Relaxed structures: F-43m GaSb(110) on Pm-3m BaZrO3(110)

1 cell of GaSb(110) on 1 of BaZrO3(110), with [1-10] along [001]; the film is strained by −2.9% and −2.9% in the plane and +1.9% along its normal. The learned potential PET-MAD placed the film on the substrate, for up to three pairs of terminations. DFT then relaxed up to 6 Å on each side of the interface, with the rest of the substrate held and the rest of the film rigid, and the same atoms of each slab alone.

The interface (7 Ba, 11 Ga, 21 O, 11 Sb and 7 Zr atoms), relaxed in r2SCAN+rVV10:
57
Lattice="4.1947 0 0 0 5.9322 0 0 0 57.6" pbc="T T F"
O 2.1 4.788 6.798
O 0.003 2.798 7.739
Ba 0.002 0.053 7.792
Zr 2.099 3.191 7.864
O 2.098 1.334 9.186
O 2.096 4.259 9.512
Zr 2.097 0.036 10.796
Ba 0.001 2.973 10.842
O 0.001 5.914 10.794
O 2.097 1.483 12.294
O 2.097 4.449 12.294
Ba 0 0 13.777
O 0 2.966 13.777
Zr 2.097 2.966 13.777
O 2.097 1.483 15.26
O 2.097 4.449 15.26
O 0 0 16.743
Zr 2.097 0 16.743
Ba 0 2.966 16.743
O 2.097 1.483 18.226
O 2.097 4.449 18.226
Ba 0 0 19.709
O 0 2.966 19.709
Zr 2.097 2.966 19.709
O 2.097 1.483 21.192
O 2.097 4.449 21.192
O 0 0.012 22.649
Ba 0 2.982 22.619
Zr 2.097 0.009 22.683
O 2.098 4.281 23.996
O 2.097 1.236 24.375
O 0 2.979 25.31
Zr 2.098 3.017 25.528
Ba 4.194 5.818 25.701
O 2.093 4.563 26.861
Sb 4.183 2.097 28.415
Ga 2.087 3.715 28.595
Ga 4.182 0.848 30.706
Sb 2.085 5.237 30.728
Sb 4.182 2.251 32.924
Ga 2.085 3.779 32.919
Ga 4.182 0.816 35.122
Sb 2.084 5.218 35.122
Sb 4.181 2.252 37.324
Ga 2.085 3.782 37.324
Ga 4.182 0.816 39.526
Sb 2.084 5.218 39.526
Sb 4.181 2.252 41.727
Ga 2.085 3.782 41.728
Ga 4.182 0.816 43.929
Sb 2.084 5.218 43.929
Ga 2.085 3.766 46.104
Sb 4.182 2.228 46.154
Sb 2.082 5.229 48.278
Ga 4.181 0.853 48.442
Ga 2.079 3.311 50.029
Sb 4.176 2.019 50.84

The strained slab of F-43m GaSb(110) alone (11 Ga and 11 Sb atoms), relaxed in r2SCAN+rVV10:
22
Lattice="4.1947 0 0 0 5.9322 0 0 0 35.84" pbc="T T F"
Sb 4.177 2.038 6.59
Ga 2.08 3.338 7.397
Ga 4.179 0.879 8.998
Sb 2.081 5.255 9.156
Sb 4.179 2.254 11.279
Ga 2.082 3.792 11.345
Ga 4.18 0.845 13.517
Sb 2.082 5.247 13.517
Sb 4.179 2.281 15.719
Ga 2.083 3.811 15.719
Ga 4.18 0.845 17.921
Sb 2.082 5.247 17.92
Sb 4.179 2.281 20.122
Ga 2.083 3.811 20.122
Ga 4.18 0.845 22.324
Sb 2.082 5.247 22.324
Sb 4.18 2.257 24.549
Ga 2.083 3.794 24.499
Sb 2.08 5.257 26.673
Ga 4.179 0.881 26.837
Ga 2.076 3.34 28.424
Sb 4.174 2.047 29.234
